Relaxed structures: I4/mmm K2HgO2(110) on Pm-3m K3AuO(110)

2 cells of K2HgO2(110) on 2 of K3AuO(110), with [1-10] along [001]; the film is strained by +4.9% and −4.9% in the plane and −0.5% along its normal. The learned potential PET-MAD placed the film on the substrate, for up to three pairs of terminations. DFT then relaxed up to 6 Å on each side of the interface, with the rest of the substrate held and the rest of the film rigid, and the same atoms of each slab alone.

The interface (12 Au, 14 Hg, 64 K and 40 O atoms), relaxed in r2SCAN+rVV10:
130
Lattice="5.1855 0 0 0 14.6668 0 0 0 53.76" pbc="T T F"
K 2.588 2.063 7.183
K 2.588 9.396 7.183
K 0.002 6.961 8.547
K 0.002 14.295 8.547
O 2.59 0.08 8.577
O 2.59 7.414 8.577
Au 5.181 3.418 8.821
Au 5.181 10.751 8.821
K 2.59 5.343 10.238
K 2.59 12.677 10.238
K 2.592 1.646 10.627
K 2.592 8.979 10.627
Au 0 0 12.253
K 0 3.667 12.253
O 2.593 3.667 12.253
Au 0 7.333 12.253
K 0 11 12.253
O 2.593 11 12.253
K 2.593 1.833 14.086
K 2.593 5.5 14.086
K 2.593 9.167 14.086
K 2.593 12.833 14.086
K 0 0 15.92
O 2.593 0 15.92
Au 0 3.667 15.92
K 0 7.333 15.92
O 2.593 7.333 15.92
Au 0 11 15.92
K 2.593 1.833 17.753
K 2.593 5.5 17.753
K 2.593 9.167 17.753
K 2.593 12.833 17.753
Au 0 0 19.586
K 0 3.667 19.586
O 2.593 3.667 19.586
Au 0 7.333 19.586
K 0 11 19.586
O 2.593 11 19.586
K 2.593 1.833 21.42
K 2.593 5.5 21.42
K 2.593 9.167 21.42
K 2.593 12.833 21.42
K 5.158 0.043 23.24
Au 0.08 3.619 23.168
K 0.031 7.373 23.237
Au 5.106 10.951 23.169
O 2.562 0 23.295
O 2.626 7.333 23.294
K 2.76 5.266 24.872
K 2.43 12.599 24.871
K 2.678 1.834 25.22
K 2.512 9.165 25.217
Au 0.217 7.325 26.578
Au 4.974 14.66 26.581
O 2.979 3.775 27.096
O 2.215 11.108 27.093
K 0.413 3.233 27.363
K 4.781 10.566 27.357
K 2.908 6.115 27.889
K 2.285 13.448 27.887
K 3.501 3.208 29.811
K 1.7 10.539 29.8
O 0.908 2.769 30.198
O 4.292 10.102 30.193
Hg 1.153 0.81 30.304
O 3.727 6.181 30.346
Hg 4.05 8.143 30.302
O 1.478 13.515 30.346
K 1.076 5.436 30.474
K 4.127 12.77 30.473
O 3.751 2.636 32.922
O 1.446 9.969 32.924
Hg 3.865 0.662 32.956
K 1.176 3.133 32.969
K 3.812 5.446 32.982
O 1.221 6.012 32.998
Hg 1.336 7.995 32.958
K 4.021 10.465 32.966
K 1.392 12.778 32.981
O 3.983 13.346 32.997
Hg 1.303 0.629 35.661
O 1.3 2.604 35.666
K 3.894 3.149 35.661
K 1.307 5.444 35.66
O 3.901 5.988 35.654
Hg 3.896 7.963 35.661
O 3.893 9.937 35.666
K 1.301 10.482 35.661
K 3.9 12.778 35.66
O 1.308 13.321 35.654
Hg 3.896 0.629 38.373
O 3.893 2.604 38.379
K 1.301 3.149 38.374
K 3.9 5.444 38.373
O 1.308 5.988 38.367
Hg 1.303 7.963 38.373
O 1.3 9.937 38.379
K 3.894 10.482 38.374
K 1.307 12.778 38.373
O 3.901 13.321 38.367
Hg 1.303 0.629 41.086
O 1.3 2.604 41.091
K 3.894 3.149 41.087
K 1.307 5.444 41.085
O 3.901 5.988 41.08
Hg 3.896 7.963 41.086
O 3.893 9.937 41.091
K 1.301 10.482 41.087
K 3.9 12.778 41.085
O 1.308 13.321 41.08
Hg 3.899 0.629 43.813
O 3.89 2.616 43.821
K 1.299 3.141 43.792
K 3.902 5.456 43.79
O 1.307 5.975 43.81
Hg 1.306 7.962 43.813
O 1.297 9.95 43.821
K 3.891 10.475 43.792
K 1.309 12.789 43.79
O 3.9 13.309 43.81
Hg 1.308 0.63 46.475
O 1.3 2.613 46.481
K 3.896 3.169 46.526
K 1.31 5.424 46.525
O 3.902 5.98 46.474
Hg 3.901 7.964 46.475
O 3.893 9.947 46.481
K 1.303 10.503 46.526
K 3.903 12.758 46.525
O 1.31 13.314 46.474

The strained slab of I4/mmm K2HgO2(110) alone (14 Hg, 28 K and 28 O atoms), relaxed in r2SCAN+rVV10:
70
Lattice="5.1855 0 0 0 14.6668 0 0 0 30.24" pbc="T T F"
O 1.303 2.623 7.046
K 3.896 3.201 6.996
K 1.305 5.416 6.989
O 3.898 5.997 7.042
O 3.897 9.956 7.045
K 1.305 10.535 6.994
K 3.899 12.75 6.991
O 1.307 13.33 7.043
Hg 1.305 0.644 7.057
Hg 3.897 7.976 7.055
Hg 3.897 0.638 9.689
O 3.896 2.621 9.69
K 1.303 3.144 9.723
K 3.899 5.47 9.717
O 1.306 5.989 9.686
Hg 1.304 7.972 9.688
O 1.304 9.955 9.689
K 3.896 10.477 9.722
K 1.307 12.802 9.718
O 3.9 13.322 9.687
Hg 1.304 0.637 12.412
O 1.3 2.611 12.418
K 3.894 3.157 12.413
K 1.308 5.452 12.412
O 3.901 5.996 12.406
Hg 3.897 7.971 12.412
O 3.893 9.945 12.418
K 1.301 10.49 12.413
K 3.901 12.786 12.412
O 1.308 13.329 12.406
Hg 3.897 0.637 15.125
O 3.893 2.611 15.13
K 1.301 3.157 15.126
K 3.901 5.452 15.124
O 1.308 5.996 15.119
Hg 1.304 7.971 15.125
O 1.3 9.945 15.13
K 3.894 10.49 15.126
K 1.308 12.786 15.124
O 3.901 13.329 15.119
Hg 1.304 0.637 17.838
O 1.3 2.611 17.843
K 3.894 3.157 17.838
K 1.308 5.452 17.837
O 3.901 5.996 17.831
Hg 3.897 7.971 17.838
O 3.893 9.945 17.843
K 1.301 10.49 17.838
K 3.901 12.786 17.837
O 1.308 13.329 17.831
K 1.299 3.149 20.544
K 3.902 5.464 20.541
K 3.892 10.482 20.544
K 1.309 12.797 20.541
Hg 3.899 0.637 20.564
O 3.89 2.624 20.573
O 1.308 5.983 20.562
Hg 1.306 7.97 20.564
O 1.298 9.957 20.573
O 3.901 13.317 20.562
Hg 1.309 0.638 23.227
O 1.301 2.621 23.233
O 3.903 5.988 23.225
Hg 3.901 7.972 23.227
O 3.894 9.954 23.233
O 1.31 13.322 23.225
K 3.897 3.177 23.278
K 1.311 5.432 23.276
K 1.304 10.511 23.278
K 3.903 12.765 23.276
